Relaxed point defects in Cd2Si2As3P (C2)

Each is one defect in a periodic cell, named by the atoms that it adds and removes. Nearby atoms may have rearranged, and its site needn't be the most stable one. Unless it was free, the lattice is the bulk crystal's, which may come from another functional.

P in place of one Cd atom (As18Cd11P7Si12, charge +2, atomic moments summing to 0.5 μB), loosely relaxed in r2SCAN:
48
Lattice="-3.3685 8.8225 -5.1734 3.3685 8.8225 5.1734 5.5062 0 -10.3015" pbc="T T T"
As 3.257 13.213 -11.793
As 3.089 7.442 -11.706
P 1.205 8.89 -11.095
As 5.47 4.101 -10.276
Cd 3.731 11.792 -9.657
Cd 3.614 5.882 -9.56
As 1.684 10.177 -9.013
Si 6.043 2.891 -8.323
Si 6.022 8.719 -8.333
Si 5.863 14.673 -8.338
P 4.177 7.558 -7.732
P 4.092 13.452 -7.724
P 4.235 1.638 -7.627
Si 2.306 8.664 -7.182
Si 2.288 2.791 -7.068
Si 2.27 14.622 -7.142
As 0.489 7.273 -6.686
As 0.516 13.098 -6.695
As 6.625 10.216 -6.605
Cd -1.499 8.83 -5.891
Cd 4.589 11.714 -5.883
Cd 4.603 5.882 -5.831
As 2.714 4.121 -5.181
As 2.703 9.972 -5.22
As 2.779 15.821 -5.117
Cd 0.871 5.925 -4.46
Cd 7.016 8.814 -4.405
Cd 0.918 11.78 -4.45
As 4.986 7.31 -3.653
As -1.083 10.249 -3.697
As 5.063 13.072 -3.671
As -1.137 4.46 -3.572
Si 3.175 2.838 -3.283
Si 3.152 8.742 -3.219
Si 3.273 14.53 -3.158
P 1.361 1.709 -2.585
P 1.307 7.586 -2.553
P 1.393 13.451 -2.567
Si -0.434 14.632 -1.959
Si -0.479 2.87 -1.94
Si -0.479 8.844 -1.918
As 3.822 10.212 -1.478
Cd 1.86 5.837 -0.724
Cd 1.904 11.838 -0.628
As 0.07 10.018 0.046
As 0.004 15.895 -0.008
Cd 4.278 8.825 0.719
As 2.309 7.26 1.47

As in place of one Cd atom (As19Cd11P6Si12, charge +3), relaxed in r2SCAN:
48
Lattice="-3.3685 8.8225 -5.1734 3.3685 8.8225 5.1734 5.5062 0 -10.3015" pbc="T T T"
As 3.259 13.204 -11.802
As 3.183 7.316 -11.739
As 1.252 8.802 -10.995
As 5.463 4.039 -10.24
Cd 3.735 11.791 -9.669
Cd 3.669 5.856 -9.534
As 1.683 10.226 -8.906
Si 5.873 14.638 -8.376
Si 6.033 2.827 -8.282
Si 6.009 8.738 -8.342
P 4.15 1.589 -7.654
P 4.169 7.578 -7.743
P 4.096 13.45 -7.729
Si 2.278 14.638 -7.195
Si 2.253 2.803 -7.062
Si 2.324 8.683 -7.131
As 0.501 7.301 -6.669
As 0.54 13.113 -6.668
As 6.603 10.223 -6.614
Cd 4.602 5.882 -5.867
Cd -1.5 8.831 -5.879
Cd 4.582 11.727 -5.875
As 2.726 4.124 -5.183
As 2.717 9.98 -5.184
As 2.744 15.924 -5.169
Cd 0.879 5.907 -4.467
Cd 6.999 8.784 -4.458
Cd 0.917 11.764 -4.429
As 4.97 7.307 -3.687
As -1.078 10.22 -3.677
As 5.072 13.099 -3.681
As -1.129 4.44 -3.585
Si 3.157 2.875 -3.256
Si 3.149 8.731 -3.208
Si 3.322 14.601 -3.17
P 1.365 1.722 -2.557
P 1.325 7.548 -2.552
P 1.42 13.527 -2.64
Si -0.436 14.643 -1.976
Si -0.491 2.854 -1.933
Si -0.449 8.808 -1.923
As 3.785 10.235 -1.494
Cd 1.855 5.816 -0.695
Cd 1.877 11.871 -0.683
As 0.068 10.019 0.022
As 0.006 15.888 -0.022
Cd 4.198 8.909 0.734
As 2.287 7.274 1.47

Cd in place of one P atom (As18Cd13P5Si12, charge +1), relaxed in r2SCAN:
48
Lattice="-3.3685 8.8225 -5.1734 3.3685 8.8225 5.1734 5.5062 0 -10.3015" pbc="T T T"
As 3.266 7.314 -11.858
Cd 1.306 8.554 -10.762
As 5.357 9.983 -10.283
Cd 3.596 11.882 -9.668
Cd 3.692 5.862 -9.61
As 1.642 10.305 -8.87
Si 6.282 2.82 -8.466
Si 5.968 14.634 -8.371
Si 5.938 8.772 -8.344
Cd 4.116 1.812 -7.759
P 4.12 7.588 -7.75
P 4.12 13.508 -7.752
Si 2.302 8.772 -7.158
Si 2.274 14.634 -7.131
Si 1.96 2.822 -7.039
As 6.626 4.397 -6.717
As 0.489 7.355 -6.68
As 6.596 10.309 -6.633
Cd 4.552 5.863 -5.89
Cd -1.452 8.914 -5.868
Cd 4.643 11.889 -5.833
As 2.679 4.111 -5.171
As 2.886 9.983 -5.219
As 2.619 15.877 -5.156
Cd 6.937 8.551 -4.747
Cd 0.864 5.925 -4.491
Cd 1.161 11.849 -4.54
As -0.773 10.275 -3.742
As 4.978 7.317 -3.641
As 4.982 13.225 -3.61
Si 3.17 2.888 -3.221
Si 3.154 8.775 -3.219
Si 3.188 14.684 -3.191
P 1.367 1.706 -2.601
P 1.368 7.567 -2.6
P 1.368 13.509 -2.603
Si -0.435 2.888 -1.981
Si -0.418 8.774 -1.98
Si -0.453 14.678 -2.012
As 3.842 4.37 -1.512
As 3.508 10.279 -1.459
Cd 1.872 5.928 -0.707
Cd 1.573 11.852 -0.664
As 0.056 4.111 -0.032
As 0.116 15.871 -0.049
Cd 4.186 8.916 0.664
As 2.246 7.356 1.482
As 2.262 13.192 1.482

Cd in place of one P atom (As18Cd13P5Si12, charge +3), relaxed in r2SCAN:
48
Lattice="-3.3685 8.8225 -5.1734 3.3685 8.8225 5.1734 5.5062 0 -10.3015" pbc="T T T"
As 3.267 7.293 -11.824
As 3.26 13.201 -11.802
Cd 1.289 8.532 -10.77
As 5.459 9.979 -10.242
Cd 3.693 5.887 -9.571
Cd 3.657 11.818 -9.61
As 1.648 10.284 -8.888
Si 6.347 2.953 -8.454
Si 5.986 8.762 -8.286
Si 5.99 14.602 -8.335
Cd 4.13 1.77 -7.729
P 4.131 7.603 -7.726
P 4.131 13.474 -7.727
Si 2.277 8.762 -7.165
Si 2.273 14.602 -7.116
Si 1.915 2.952 -6.997
As 0.498 7.294 -6.678
As 0.457 13.158 -6.668
As 6.613 10.285 -6.562
Cd 4.567 5.889 -5.881
Cd -1.457 8.85 -5.884
Cd 4.605 11.819 -5.842
As 2.805 9.979 -5.209
As 2.702 4.12 -5.148
As 2.626 15.836 -5.14
Cd 6.973 8.531 -4.681
Cd 0.852 5.939 -4.461
Cd 1.055 11.807 -4.517
As -0.902 10.186 -3.708
As 4.995 7.293 -3.628
As 5.001 13.2 -3.648
Si 3.177 2.855 -3.208
Si 3.164 8.749 -3.24
Si 3.177 14.639 -3.186
P 1.378 1.669 -2.576
P 1.377 7.56 -2.576
P 1.378 13.432 -2.576
Si -0.42 14.639 -1.965
Si -0.421 2.854 -1.943
Si -0.409 8.75 -1.91
As 3.657 10.185 -1.443
Cd 1.903 5.94 -0.691
Cd 1.701 11.808 -0.635
As 0.053 4.119 -0.003
As 0.13 15.835 -0.01
Cd 4.212 8.849 0.733
As 2.258 7.294 1.527
As 2.3 13.158 1.517

Cd in place of one P atom (As18Cd13P5Si12, charge -1), relaxed in r2SCAN:
48
Lattice="-3.3685 8.8225 -5.1734 3.3685 8.8225 5.1734 5.5062 0 -10.3015" pbc="T T T"
As 3.352 7.203 -11.784
As 3.344 13.288 -11.817
Cd 1.127 8.535 -11.425
As 5.38 9.991 -10.207
Cd 3.719 5.809 -9.561
Cd 3.51 11.821 -9.611
As 1.528 10.156 -9.095
Si 6.257 2.963 -8.382
Si 6.017 14.607 -8.361
Si 5.97 8.775 -8.252
Cd 4.121 1.951 -7.763
P 4.119 7.593 -7.75
P 4.118 13.511 -7.75
Si 2.267 8.777 -7.251
Si 1.993 2.966 -7.122
Si 2.218 14.605 -7.144
As 0.484 7.353 -6.68
As 0.49 13.094 -6.695
As 6.707 10.166 -6.415
Cd 4.527 5.8 -5.95
Cd 4.724 11.831 -5.883
Cd -1.413 8.966 -5.822
As 2.864 9.987 -5.294
As 2.591 4.165 -5.161
As 2.561 15.91 -5.207
Cd 1.138 11.805 -4.49
Cd 0.788 5.945 -4.421
Cd 7.09 8.542 -4.116
As 4.88 7.196 -3.723
As 4.904 13.298 -3.683
As -0.839 10.309 -3.645
Si 3.175 2.85 -3.292
Si 3.181 8.77 -3.283
Si 3.141 14.749 -3.249
P 1.367 1.7 -2.6
P 1.367 7.635 -2.6
P 1.372 13.536 -2.599
Si -0.435 2.854 -1.905
Si -0.444 8.771 -1.915
Si -0.401 14.743 -1.947
As 3.583 10.311 -1.556
Cd 1.954 5.95 -0.777
Cd 1.607 11.803 -0.706
As 0.149 4.172 -0.038
As 0.168 15.915 0.006
Cd 4.145 8.966 0.625
As 2.251 7.351 1.489
As 2.243 13.097 1.5

Cd in place of one P atom (As18Cd13P5Si12, charge -3), relaxed in r2SCAN:
48
Lattice="-3.3685 8.8225 -5.1734 3.3685 8.8225 5.1734 5.5062 0 -10.3015" pbc="T T T"
As 3.301 7.177 -11.793
As 3.351 13.248 -11.836
Cd 1.125 8.651 -11.334
As 5.32 9.922 -10.262
Cd 3.488 11.788 -9.637
Cd 3.706 5.781 -9.549
As 1.535 10.128 -9.048
Si 6.208 2.914 -8.396
Si 5.944 8.793 -8.292
Si 6 14.556 -8.344
Cd 4.13 1.908 -7.734
P 4.131 7.557 -7.727
P 4.131 13.425 -7.726
Si 2.318 8.79 -7.159
Si 2.056 2.912 -7.057
Si 2.263 14.556 -7.106
As 0.496 7.349 -6.657
As 0.519 13.063 -6.661
As 6.728 10.128 -6.399
Cd 4.556 5.782 -5.906
Cd -1.445 8.923 -5.84
Cd 4.776 11.791 -5.813
As 2.944 9.923 -5.192
As 2.612 15.87 -5.173
As 2.573 4.194 -5.12
Cd 1.189 11.747 -4.464
Cd 0.763 5.944 -4.408
Cd 7.134 8.641 -4.12
As 4.957 7.174 -3.659
As -0.853 10.288 -3.695
As 4.911 13.25 -3.614
Si 3.19 2.851 -3.282
Si 3.237 8.726 -3.177
Si 3.154 14.72 -3.212
P 1.377 1.722 -2.576
P 1.378 7.606 -2.576
P 1.378 13.514 -2.575
Si -0.482 8.726 -1.975
Si -0.434 2.852 -1.866
Si -0.399 14.719 -1.938
As 3.608 10.288 -1.456
Cd 1.996 5.948 -0.744
Cd 1.568 11.749 -0.686
As 0.186 4.198 -0.031
As 0.146 15.868 0.022
Cd 4.199 8.922 0.688
As 2.259 7.349 1.509
As 2.238 13.063 1.513

Cd in place of one P atom (As18Cd13P5Si12, charge +2, atomic moments summing to 0.5 μB), relaxed in r2SCAN:
48
Lattice="-3.3685 8.8225 -5.1734 3.3685 8.8225 5.1734 5.5062 0 -10.3015" pbc="T T T"
As 3.272 7.292 -11.826
As 3.267 13.199 -11.831
Cd 1.298 8.528 -10.757
As 5.419 9.969 -10.249
Cd 3.696 5.863 -9.576
Cd 3.635 11.835 -9.625
As 1.65 10.282 -8.871
Si 6.314 2.875 -8.442
Si 5.969 8.755 -8.301
Si 5.986 14.605 -8.338
Cd 4.131 1.78 -7.727
P 4.131 7.585 -7.726
P 4.131 13.48 -7.726
Si 2.294 8.755 -7.152
Si 2.276 14.605 -7.114
Si 1.948 2.875 -7.01
As 0.498 7.313 -6.667
As 0.469 13.161 -6.665
As 6.612 10.282 -6.581
Cd 4.565 5.863 -5.876
Cd -1.446 8.873 -5.864
Cd 4.628 11.837 -5.827
As 2.844 9.969 -5.203
As 2.693 4.107 -5.15
As 2.621 15.843 -5.137
Cd 6.964 8.527 -4.696
Cd 0.86 5.922 -4.464
Cd 1.11 11.821 -4.513
As -0.828 10.22 -3.713
As 4.99 7.292 -3.626
As 4.995 13.2 -3.621
Si 3.18 2.861 -3.206
Si 3.164 8.751 -3.218
Si 3.188 14.65 -3.179
P 1.378 1.68 -2.576
P 1.378 7.552 -2.576
P 1.378 13.463 -2.576
Si -0.432 14.649 -1.971
Si -0.423 2.861 -1.944
Si -0.408 8.75 -1.932
As 3.584 10.22 -1.437
Cd 1.895 5.923 -0.687
Cd 1.646 11.822 -0.638
As 0.063 4.107 -0.001
As 0.135 15.843 -0.013
Cd 4.202 8.873 0.714
As 2.258 7.312 1.517
As 2.287 13.162 1.515

Cd in place of one P atom (As18Cd13P5Si12, charge -2, atomic moments summing to 0.4 μB), relaxed in r2SCAN:
48
Lattice="-3.3685 8.8225 -5.1734 3.3685 8.8225 5.1734 5.5062 0 -10.3015" pbc="T T T"
As 3.332 7.178 -11.774
As 3.344 13.256 -11.821
Cd 1.144 8.595 -11.336
As 5.353 9.948 -10.231
Cd 3.505 11.8 -9.616
Cd 3.715 5.784 -9.541
As 1.546 10.134 -9.032
Si 6.225 2.924 -8.385
Si 5.966 8.769 -8.272
Si 6.015 14.573 -8.342
Cd 4.131 1.899 -7.729
P 4.131 7.568 -7.726
P 4.131 13.461 -7.726
Si 2.296 8.769 -7.179
Si 2.038 2.923 -7.067
Si 2.247 14.573 -7.11
As 0.49 7.337 -6.654
As 0.511 13.071 -6.655
As 6.716 10.134 -6.418
Cd 4.546 5.785 -5.912
Cd -1.432 8.929 -5.818
Cd 4.757 11.802 -5.836
As 2.911 9.948 -5.222
As 2.603 15.877 -5.174
As 2.592 4.169 -5.121
Cd 1.164 11.761 -4.46
Cd 0.784 5.933 -4.4
Cd 7.116 8.592 -4.116
As 4.929 7.176 -3.678
As -0.848 10.287 -3.661
As 4.918 13.256 -3.629
Si 3.19 2.842 -3.264
Si 3.218 8.736 -3.213
Si 3.156 14.717 -3.217
P 1.378 1.699 -2.575
P 1.378 7.613 -2.576
P 1.378 13.513 -2.575
Si -0.434 2.842 -1.886
Si -0.462 8.736 -1.937
Si -0.4 14.716 -1.933
As 3.604 10.286 -1.49
Cd 1.973 5.935 -0.752
Cd 1.593 11.762 -0.69
As 0.165 4.17 -0.031
As 0.153 15.877 0.024
Cd 4.187 8.928 0.667
As 2.266 7.337 1.504
As 2.245 13.071 1.506

Cd in place of one As atom (As17Cd13P6Si12, charge +1), relaxed in r2SCAN:
48
Lattice="-3.3685 8.8225 -5.1734 3.3685 8.8225 5.1734 5.5062 0 -10.3015" pbc="T T T"
As 3.314 7.203 -11.826
As 3.353 13.173 -11.527
Cd 1.286 8.757 -11.013
Cd 3.473 6.094 -9.488
Cd 3.722 11.692 -9.416
As 1.656 10.204 -8.825
Si 5.94 14.611 -8.397
Si 5.962 8.734 -8.337
Si 6.002 2.947 -8.058
P 4.128 13.495 -7.657
P 4.161 1.693 -7.644
P 4.144 7.612 -7.611
Si 2.307 2.824 -7.063
Si 2.262 8.752 -7.074
Si 2.263 14.629 -7.094
As 0.451 7.314 -6.662
As 6.665 10.269 -6.686
As 0.444 13.119 -6.652
Cd -1.536 8.909 -5.875
Cd 4.642 11.735 -5.866
Cd 4.656 5.858 -5.785
As 2.751 4.114 -5.152
As 2.753 10.023 -5.152
As 2.751 15.871 -5.153
Cd 0.847 5.857 -4.519
Cd 7.039 8.909 -4.43
Cd 0.862 11.734 -4.439
As 5.059 13.12 -3.651
As 5.053 7.315 -3.642
As -1.162 10.269 -3.62
Si 3.197 2.824 -3.241
Si 3.241 8.752 -3.23
Si 3.241 14.63 -3.211
P 1.343 1.694 -2.661
P 1.359 7.613 -2.694
P 1.376 13.495 -2.649
Si -0.498 2.947 -2.246
Si -0.459 8.734 -1.967
Si -0.436 14.611 -1.907
As 3.847 10.204 -1.479
Cd 1.78 11.693 -0.89
Cd 2.031 6.095 -0.818
Cd -0.001 3.938 -0.001
As -0.001 9.936 -0.001
As -0.002 15.932 -0.002
Cd 4.217 8.756 0.708
As 2.15 13.171 1.222
As 2.189 7.202 1.521

Cd in place of one As atom (As17Cd13P6Si12, charge +3), relaxed in r2SCAN:
48
Lattice="-3.3685 8.8225 -5.1734 3.3685 8.8225 5.1734 5.5062 0 -10.3015" pbc="T T T"
As 3.28 7.237 -11.83
As 3.298 13.202 -11.635
Cd 1.258 8.781 -11.031
Cd 5.505 4.044 -10.302
Cd 3.461 6.129 -9.504
Cd 3.677 11.717 -9.463
As 1.637 10.211 -8.845
Si 5.962 8.746 -8.354
Si 5.919 14.609 -8.378
Si 6.026 2.804 -8.024
P 4.116 1.694 -7.712
P 4.106 13.473 -7.677
P 4.151 7.63 -7.63
Si 2.289 2.855 -7.077
Si 2.271 8.767 -7.092
Si 2.243 14.628 -7.082
As 0.488 7.297 -6.665
As 6.649 10.223 -6.643
As 0.427 13.134 -6.629
Cd -1.516 8.817 -5.881
Cd 4.626 11.735 -5.864
Cd 4.611 5.88 -5.791
As 2.751 4.114 -5.153
As 2.751 10.023 -5.154
As 2.753 15.871 -5.152
Cd 0.892 5.88 -4.513
Cd 7.02 8.817 -4.425
Cd 0.877 11.736 -4.442
As -1.145 10.222 -3.662
As 5.078 13.133 -3.677
As 5.015 7.298 -3.638
Si 3.212 2.855 -3.228
Si 3.232 8.769 -3.214
Si 3.262 14.627 -3.223
P 1.353 7.63 -2.675
P 1.387 1.694 -2.592
P 1.398 13.474 -2.628
Si -0.522 2.806 -2.279
Si -0.457 8.746 -1.95
Si -0.416 14.609 -1.926
As 3.866 10.209 -1.458
Cd 2.043 6.129 -0.802
Cd 1.827 11.718 -0.843
As 0 9.975 -0.001
As -0.001 15.891 -0.002
Cd 4.245 8.78 0.727
As 2.205 13.201 1.33
As 2.224 7.236 1.524

Cd in place of one As atom (As17Cd13P6Si12, charge -1), relaxed in r2SCAN:
48
Lattice="-3.3685 8.8225 -5.1734 3.3685 8.8225 5.1734 5.5062 0 -10.3015" pbc="T T T"
As 3.133 7.345 -11.885
As 3.313 13.115 -11.653
Cd 1.156 8.809 -10.904
Cd 5.467 3.917 -10.295
As 5.474 9.868 -10.298
As 5.476 15.84 -10.299
Cd 3.923 6.095 -9.731
Cd 3.73 11.707 -9.496
As 1.84 4.419 -8.84
As 1.645 10.257 -8.764
Si 5.893 14.587 -8.351
Si 5.927 8.686 -8.293
Si 5.966 2.798 -8.164
P 4.083 7.555 -7.658
P 4.055 13.454 -7.654
P 4.11 1.621 -7.625
Si 2.301 2.843 -7.124
Si 2.26 8.735 -7.072
Si 2.181 14.599 -7.088
As 6.564 10.218 -6.661
As 0.443 7.286 -6.645
Cd -1.575 8.846 -5.86
Cd 4.626 5.816 -5.82
Cd 4.619 11.774 -5.778
As 2.727 4.068 -5.145
As 2.723 10.007 -5.143
As 2.725 15.81 -5.143
Cd 0.826 5.816 -4.471
Cd 0.825 11.781 -4.519
Cd 7.025 8.853 -4.436
As 5.009 7.29 -3.651
As -1.118 10.223 -3.639
Si 3.149 2.844 -3.166
Si 3.19 8.733 -3.215
Si 3.268 14.592 -3.204
P 1.34 1.625 -2.662
P 1.363 7.555 -2.634
P 1.391 13.449 -2.637
Si -0.522 2.798 -2.13
Si -0.48 8.691 -2.006
Si -0.446 14.587 -1.946
As 3.609 4.425 -1.456
As 3.805 10.257 -1.525
Cd 1.717 11.703 -0.796
Cd 1.508 6.088 -0.562
Cd 4.293 8.81 0.617
As 2.136 13.117 1.358
As 2.314 7.341 1.585

Cd in place of one As atom (As17Cd13P6Si12, charge -3), relaxed in r2SCAN:
48
Lattice="-3.3685 8.8225 -5.1734 3.3685 8.8225 5.1734 5.5062 0 -10.3015" pbc="T T T"
As 3.196 7.335 -11.873
As 3.222 13.128 -11.642
Cd 1.157 8.735 -10.897
Cd 5.388 3.922 -10.267
As 5.474 9.865 -10.298
As 5.476 15.865 -10.307
Cd 3.841 5.967 -9.697
Cd 3.746 11.735 -9.5
As 1.752 4.438 -8.772
As 1.659 10.258 -8.794
Si 5.988 14.603 -8.371
Si 5.897 8.659 -8.312
Si 5.915 2.821 -8.184
P 4.03 7.56 -7.701
P 4.18 13.469 -7.671
P 4.105 1.591 -7.59
Si 2.296 2.833 -7.114
Si 2.257 8.769 -7.069
Si 2.282 14.562 -7.14
As 6.599 10.229 -6.737
As 0.422 7.331 -6.629
Cd 4.571 5.866 -5.828
Cd -1.578 8.911 -5.817
Cd 4.735 11.809 -5.754
As 2.724 4.063 -5.145
As 2.747 10.063 -5.144
As 2.714 15.759 -5.134
Cd 0.879 5.872 -4.463
Cd 7.027 8.912 -4.474
Cd 0.779 11.815 -4.545
As 5.034 7.322 -3.655
As -1.121 10.261 -3.584
Si 3.163 2.831 -3.178
Si 3.2 8.763 -3.213
Si 3.167 14.559 -3.132
P 1.35 1.603 -2.689
P 1.417 7.565 -2.587
P 1.276 13.462 -2.608
Si -0.455 2.836 -2.094
Si -0.443 8.689 -2.002
Si -0.541 14.595 -1.938
As 3.7 4.434 -1.521
As 3.804 10.253 -1.49
Cd 1.712 11.725 -0.78
Cd 1.532 5.873 -0.648
Cd 4.252 8.733 0.636
As 2.23 13.132 1.356
As 2.225 7.271 1.521

Cd in place of one As atom (As17Cd13P6Si12, charge +2, atomic moments summing to 0.5 μB), relaxed in r2SCAN:
48
Lattice="-3.3685 8.8225 -5.1734 3.3685 8.8225 5.1734 5.5062 0 -10.3015" pbc="T T T"
As 3.299 7.219 -11.829
As 3.325 13.188 -11.582
Cd 1.272 8.766 -11.02
Cd 3.459 6.117 -9.493
Cd 3.697 11.702 -9.444
As 1.646 10.208 -8.835
Si 5.928 14.611 -8.389
Si 5.963 8.743 -8.344
Si 6.014 2.876 -8.049
P 4.142 1.69 -7.676
P 4.115 13.481 -7.672
P 4.149 7.622 -7.619
Si 2.302 2.837 -7.07
Si 2.267 8.762 -7.082
Si 2.253 14.627 -7.089
As 0.47 7.306 -6.664
As 6.654 10.248 -6.661
As 0.437 13.125 -6.641
Cd -1.524 8.864 -5.879
Cd 4.632 11.736 -5.867
Cd 4.631 5.869 -5.788
As 2.752 4.113 -5.152
As 2.752 10.025 -5.153
As 2.752 15.867 -5.152
Cd 0.872 5.868 -4.517
Cd 7.028 8.863 -4.427
Cd 0.871 11.735 -4.438
As 5.066 13.125 -3.663
As 5.034 7.306 -3.641
As -1.151 10.247 -3.643
Si 3.201 2.838 -3.233
Si 3.237 8.762 -3.223
Si 3.25 14.627 -3.215
P 1.355 7.623 -2.687
P 1.361 1.69 -2.629
P 1.388 13.481 -2.633
Si -0.51 2.877 -2.254
Si -0.459 8.742 -1.96
Si -0.424 14.611 -1.915
As 3.857 10.208 -1.47
Cd 1.806 11.702 -0.861
Cd 2.044 6.118 -0.812
Cd -0.001 3.997 -0.001
As -0.001 9.955 -0.002
As -0.001 15.915 -0.001
Cd 4.232 8.766 0.715
As 2.178 13.188 1.277
As 2.204 7.218 1.524

Cd in place of one As atom (As17Cd13P6Si12, charge -2, atomic moments summing to 0.4 μB), relaxed in r2SCAN:
48
Lattice="-3.3685 8.8225 -5.1734 3.3685 8.8225 5.1734 5.5062 0 -10.3015" pbc="T T T"
As 3.167 7.339 -11.874
As 3.264 13.122 -11.647
Cd 1.156 8.767 -10.9
Cd 5.443 3.932 -10.284
As 5.476 9.874 -10.298
As 5.477 15.852 -10.303
Cd 3.878 6.019 -9.709
Cd 3.735 11.723 -9.498
As 1.79 4.426 -8.808
As 1.651 10.256 -8.781
Si 5.946 14.598 -8.359
Si 5.911 8.678 -8.303
Si 5.933 2.812 -8.176
P 4.056 7.56 -7.681
P 4.125 13.461 -7.664
P 4.104 1.606 -7.604
Si 2.294 2.838 -7.117
Si 2.256 8.75 -7.072
Si 2.235 14.575 -7.118
As 6.586 10.222 -6.694
As 0.429 7.307 -6.639
Cd 4.597 5.846 -5.827
Cd -1.578 8.879 -5.841
Cd 4.672 11.785 -5.77
As 2.725 4.068 -5.146
As 2.731 10.033 -5.145
As 2.717 15.781 -5.141
Cd 0.854 5.848 -4.467
Cd 0.8 11.793 -4.526
Cd 7.027 8.879 -4.449
As 5.021 7.305 -3.652
As -1.128 10.24 -3.612
Si 3.159 2.839 -3.174
Si 3.196 8.748 -3.215
Si 3.215 14.573 -3.171
P 1.348 1.614 -2.68
P 1.388 7.567 -2.613
P 1.331 13.457 -2.621
Si -0.484 2.816 -2.108
Si -0.464 8.694 -2
Si -0.498 14.592 -1.942
As 3.661 4.427 -1.485
As 3.803 10.252 -1.506
Cd 1.719 11.718 -0.787
Cd 1.538 5.983 -0.613
Cd 4.271 8.767 0.628
As 2.187 13.125 1.36
As 2.267 7.308 1.553

Cd in place of one Si atom (As18Cd13P6Si11, charge -2), loosely relaxed in r2SCAN:
48
Lattice="-3.3685 8.8225 -5.1734 3.3685 8.8225 5.1734 5.5062 0 -10.3015" pbc="T T T"
As 3.215 7.358 -11.84
As 3.335 13.299 -11.65
Cd 1.166 8.841 -11.014
As 5.423 9.913 -10.322
Cd 3.628 5.886 -9.696
Cd 3.685 11.829 -9.555
As 1.689 10.236 -8.822
Si 5.967 8.728 -8.37
Si 5.97 14.683 -8.359
Cd 5.93 2.848 -8.32
P 4.141 7.541 -7.753
P 3.876 1.58 -7.685
P 4.175 13.503 -7.659
Si 2.165 2.768 -7.059
Si 2.338 8.725 -7.116
Si 2.298 14.604 -7.073
As 0.514 7.305 -6.656
As 6.65 10.238 -6.688
As 0.537 13.113 -6.612
Cd 4.631 5.877 -5.843
Cd -1.406 8.915 -5.833
Cd 4.721 11.792 -5.807
As 2.758 4.069 -5.161
As 2.898 9.934 -5.162
As 2.729 15.864 -5.12
Cd 0.909 5.85 -4.476
Cd 6.94 8.817 -4.452
Cd 1.045 11.705 -4.423
As -0.885 10.18 -3.657
As 4.986 7.236 -3.616
As 5.011 13.171 -3.583
Si 3.231 2.848 -3.192
Si 3.21 8.697 -3.172
Si 3.211 14.628 -3.172
P 1.376 1.719 -2.592
P 1.432 7.48 -2.56
P 1.343 13.539 -2.593
Si -0.469 2.938 -2.061
Si -0.394 8.676 -2.021
Si -0.459 14.717 -1.868
As 3.662 10.238 -1.447
Cd 1.632 11.772 -0.764
Cd 1.884 5.814 -0.681
As -0.064 4.179 -0.183
As 0.063 16.001 0.027
Cd 4.231 8.84 0.715
As 2.199 13.188 1.368
As 2.265 7.281 1.504

Cd in place of one Si atom (As18Cd13P6Si11, charge -1, atomic moments summing to 0.6 μB), loosely relaxed in r2SCAN:
48
Lattice="-3.3685 8.8225 -5.1734 3.3685 8.8225 5.1734 5.5062 0 -10.3015" pbc="T T T"
As 3.223 7.356 -11.855
As 3.323 13.307 -11.647
Cd 1.179 8.835 -10.991
As 5.429 9.927 -10.323
Cd 3.604 5.917 -9.669
Cd 3.682 11.827 -9.548
As 1.694 10.235 -8.811
Si 5.965 8.736 -8.37
Si 5.972 14.669 -8.368
Cd 5.954 2.862 -8.333
P 3.907 1.564 -7.686
P 4.144 7.55 -7.737
P 4.165 13.503 -7.656
Si 2.19 2.768 -7.063
Si 2.32 8.717 -7.109
Si 2.296 14.622 -7.065
As 6.634 10.237 -6.676
As 0.51 7.28 -6.649
As 0.521 13.125 -6.611
Cd -1.418 8.88 -5.875
Cd 4.616 5.879 -5.83
Cd 4.703 11.788 -5.81
As 2.76 4.066 -5.158
As 2.87 9.937 -5.154
As 2.734 15.868 -5.109
Cd 0.91 5.844 -4.469
Cd 6.954 8.811 -4.458
Cd 1.037 11.73 -4.43
As -0.894 10.131 -3.695
As 4.991 7.248 -3.619
As 5.016 13.163 -3.591
Si 3.233 2.848 -3.191
Si 3.219 8.712 -3.163
Si 3.207 14.613 -3.174
P 1.378 1.72 -2.588
P 1.445 7.485 -2.569
P 1.333 13.528 -2.586
Si -0.476 2.923 -2.064
Si -0.378 8.674 -2.005
Si -0.467 14.721 -1.885
As 3.686 10.241 -1.44
Cd 1.655 11.768 -0.763
Cd 1.882 5.839 -0.683
As -0.078 4.203 -0.198
As 0.056 15.989 0.018
Cd 4.237 8.841 0.72
As 2.206 13.182 1.372
As 2.262 7.292 1.497

Si in place of one Cd atom (As18Cd11P6Si13, charge +2), relaxed in r2SCAN:
48
Lattice="-3.3685 8.8225 -5.1734 3.3685 8.8225 5.1734 5.5062 0 -10.3015" pbc="T T T"
As 3.263 13.183 -11.799
As 3.11 7.399 -11.714
Si 1.246 8.8 -10.991
As 5.467 4.041 -10.225
Cd 3.661 5.871 -9.57
Cd 3.701 11.772 -9.638
As 1.665 10.153 -8.981
Si 5.999 2.796 -8.267
Si 6.012 8.741 -8.348
Si 5.89 14.654 -8.337
P 4.175 7.573 -7.744
P 4.096 13.458 -7.728
P 4.153 1.525 -7.56
Si 2.32 8.686 -7.157
Si 2.284 14.658 -7.187
Si 2.252 2.783 -7.063
As 0.508 7.295 -6.66
As 0.531 13.132 -6.685
As 6.612 10.224 -6.613
Cd 4.605 5.867 -5.873
Cd -1.506 8.829 -5.876
Cd 4.585 11.733 -5.866
As 2.721 4.112 -5.185
As 2.707 9.977 -5.2
As 2.843 15.991 -5.221
Cd 0.875 5.899 -4.455
Cd 7.004 8.798 -4.437
Cd 0.908 11.781 -4.448
As 4.963 7.312 -3.7
As -1.078 10.225 -3.671
As 5.073 13.108 -3.669
As -1.129 4.424 -3.586
Si 3.196 2.853 -3.268
Si 3.139 8.733 -3.213
Si 3.319 14.637 -3.203
P 1.38 1.72 -2.567
P 1.426 13.534 -2.646
P 1.314 7.554 -2.543
Si -0.435 14.638 -1.978
Si -0.474 2.86 -1.926
Si -0.469 8.803 -1.91
As 3.771 10.229 -1.487
Cd 1.848 5.808 -0.691
Cd 1.874 11.894 -0.689
As 0.066 10.031 0.024
As 0.002 15.878 -0.007
Cd 4.241 8.879 0.72
As 2.297 7.277 1.468
